Relaxed surfaces of BLiBe2O4 (Pmn21)

Miller indices refer to the conventional cell with roughly a = 5.5 Å, b = 4.7 Å, c = 4.4 Å. A slab's termination, or an adsorbate's site, needn't be the most stable one. Unless it was free, the lattice is the bulk crystal's, which may come from another functional.

A (010) slab (6 B, 12 Be, 6 Li and 24 O atoms), relaxed in r2SCAN:
48
Lattice="4.3683 0 0 0 5.5921 0 0 0 26.5832" pbc="T T F"
Li 0.017 2.796 6.917
O 2.473 2.796 7.08
O 2.923 0 7.391
B 4.259 0 7.654
Be 2.211 1.485 7.842
Be 2.211 4.108 7.842
O 0.542 1.182 7.94
O 0.542 4.41 7.94
Be 4.354 1.437 9.529
O 2.741 1.609 9.477
O 2.741 3.983 9.477
Be 4.354 4.155 9.529
O 0.701 2.796 10.015
B 2.193 2.796 10.146
Li 2.233 0 10.241
O 0.324 0 10.385
O 2.515 2.796 11.617
Li 0.061 2.796 11.778
B 4.366 0 11.854
O 2.888 0 12.007
O 0.563 1.178 12.538
Be 2.192 1.402 12.512
Be 2.192 4.191 12.512
O 0.563 4.414 12.538
O 2.747 1.618 14.045
O 2.747 3.974 14.045
Be 0.008 1.395 14.071
Be 0.008 4.198 14.071
O 0.704 2.796 14.577
B 2.182 2.796 14.729
Li 2.245 0 14.805
O 0.331 0 14.966
O 2.508 2.796 16.199
Li 0.049 2.796 16.342
B 0.009 0 16.437
O 2.885 0 16.568
O 0.557 1.187 17.106
Be 2.17 1.359 17.055
Be 2.17 4.233 17.055
O 0.557 4.405 17.106
O 2.726 1.614 18.643
O 2.726 3.978 18.643
Be 0.027 1.311 18.741
Be 0.027 4.281 18.741
B 2.075 2.796 18.929
O 0.739 2.796 19.192
O 0.288 0 19.503
Li 2.202 0 19.667

A (110) slab (6 B, 12 Be, 6 Li and 24 O atoms), relaxed in r2SCAN:
48
Lattice="4.3683 0 0 0 7.2284 0 0 0 24.0867" pbc="T T F"
Li 2.215 6.714 6.905
O 0.362 6.782 7.21
O 2.765 5.063 7.468
Be 4.253 5.359 7.571
O 0.579 1.862 8.026
B 0.027 0.503 8.234
Be 2.1 1.923 8.227
O 2.884 0.599 8.367
O 0.693 4.416 8.553
B 2.178 4.538 8.644
O 2.736 3.159 8.9
Be 4.363 3.016 9.015
O 0.561 0.065 9.571
Be 2.184 7.052 9.679
O 2.494 5.423 9.864
Li 0.071 5.527 9.998
Li 2.25 2.449 10.613
O 0.324 2.526 10.669
Be 0.006 0.87 10.862
O 2.742 0.682 10.985
Be 2.187 4.938 11.437
O 0.561 4.786 11.614
B 4.367 3.44 11.815
O 2.887 3.537 11.939
O 0.703 0.104 12.148
B 2.183 0.201 12.271
O 2.745 6.084 12.473
Be 0.003 5.932 12.649
O 0.558 2.96 13.101
Be 2.19 2.772 13.225
O 2.508 1.116 13.417
Li 0.066 1.192 13.474
Li 2.255 5.343 14.089
O 0.31 5.447 14.223
Be 0 3.818 14.407
O 2.745 3.576 14.516
Be 2.179 0.626 15.072
O 0.552 0.483 15.187
B 4.362 6.332 15.442
O 2.878 6.454 15.534
O 0.7 3.042 15.72
Be 4.284 1.718 15.86
B 2.212 3.138 15.853
O 2.763 1.78 16.061
Be 2.069 5.511 16.515
O 0.581 5.806 16.619
O 2.546 4.088 16.876
Li 0.031 4.156 17.181

A (100) slab (4 B, 8 Be, 4 Li and 16 O atoms), relaxed in r2SCAN with the first 16 atoms held:
32
Lattice="4.3683 0 0 0 4.5802 0 0 0 24.0654" pbc="T T F"
O 0.553 1.539 9.826
Be 2.182 1.513 10.047
Be 4.366 3.068 10.044
O 2.737 3.041 10.264
O 2.504 0.609 11.443
Li 0.052 0.755 11.443
O 0.694 3.577 11.443
B 2.175 3.728 11.443
O 2.737 3.041 12.622
Be 2.182 1.513 12.84
Be 4.366 3.068 12.843
O 0.553 1.539 13.061
B 4.359 0.852 14.239
O 2.878 1.003 14.239
Li 2.236 3.825 14.239
O 0.32 3.971 14.239
O 2.778 3.01 6.993
Be 2.127 1.75 7.446
Be 4.202 2.966 7.426
O 0.578 1.548 7.462
Li 2.225 3.871 8.546
B 4.367 0.848 8.628
O 0.317 3.968 8.641
O 2.884 1.004 8.654
O 0.551 1.538 15.427
Be 2.177 1.51 15.657
Be 0.008 3.06 15.664
O 2.765 3.004 15.932
B 2.027 3.922 16.7
O 2.539 0.58 16.928
O 0.733 3.622 16.966
Li 0.043 0.798 17.181

A (120) slab (10 B, 20 Be, 10 Li and 40 O atoms), relaxed in r2SCAN:
80
Lattice="4.3683 0 0 0 12.0858 0 0 0 24.1389" pbc="T T F"
O 2.946 10.692 7.12
O 0.586 11.983 7.184
B 4.296 10.779 7.363
Be 2.127 12.003 7.361
O 2.76 3.19 7.589
Li 2.235 4.998 7.564
Be 4.246 3.464 7.778
Li 0.05 7.83 7.783
O 0.359 4.919 7.863
O 2.495 7.942 7.902
Be 2.223 9.418 8.148
O 0.558 9.788 8.057
O 2.738 0.917 8.358
O 0.689 2.24 8.424
Be 4.355 0.806 8.523
B 2.176 2.348 8.557
B 0.005 5.504 9.152
Be 2.195 7.069 9.183
O 2.883 5.552 9.299
O 0.549 6.853 9.347
O 2.737 10.017 9.645
Be 4.35 10.184 9.665
Li 2.244 11.81 9.821
O 0.316 11.873 9.866
O 2.494 2.797 9.973
Li 0.065 2.888 10.154
Be 2.182 4.474 10.283
O 0.559 4.669 10.275
O 2.74 7.838 10.587
O 0.696 9.128 10.614
Be 4.36 7.625 10.651
B 2.183 9.172 10.756
B 4.361 0.332 11.265
Be 2.185 1.875 11.334
O 2.886 0.39 11.391
O 0.557 1.677 11.455
Be 0.003 5.053 11.737
O 2.741 4.828 11.815
Li 2.234 6.628 11.876
O 0.323 6.666 12.046
O 2.508 9.743 12.093
Li 0.049 9.781 12.262
O 0.557 11.581 12.323
Be 2.187 11.356 12.402
O 2.741 2.647 12.684
O 0.702 3.933 12.748
Be 0.001 2.448 12.805
B 2.177 3.991 12.874
B 4.368 7.237 13.383
O 2.881 7.281 13.525
Be 2.176 8.784 13.488
O 0.555 8.572 13.552
O 2.743 11.74 13.864
Be 4.366 11.935 13.856
Li 2.249 1.435 13.985
O 0.31 1.526 14.166
O 2.5 4.536 14.273
Li 0.06 4.6 14.318
Be 2.166 6.225 14.473
O 0.553 6.392 14.494
O 2.733 9.556 14.792
O 0.699 10.857 14.84
Be 0.011 9.341 14.956
B 2.189 10.905 14.987
B 4.361 1.975 15.582
Be 2.171 3.517 15.616
O 2.873 2.083 15.715
O 0.554 3.407 15.781
Be 0.039 6.991 15.991
O 2.743 6.621 16.082
O 0.311 8.467 16.237
O 2.543 11.49 16.276
Be 2.062 0.86 16.36
Li 2.234 8.579 16.356
O 0.576 1.133 16.55
Li 0.05 11.411 16.575
Be 4.312 4.406 16.778
B 2.112 5.63 16.776
O 2.77 4.426 16.955
O 0.761 5.717 17.019
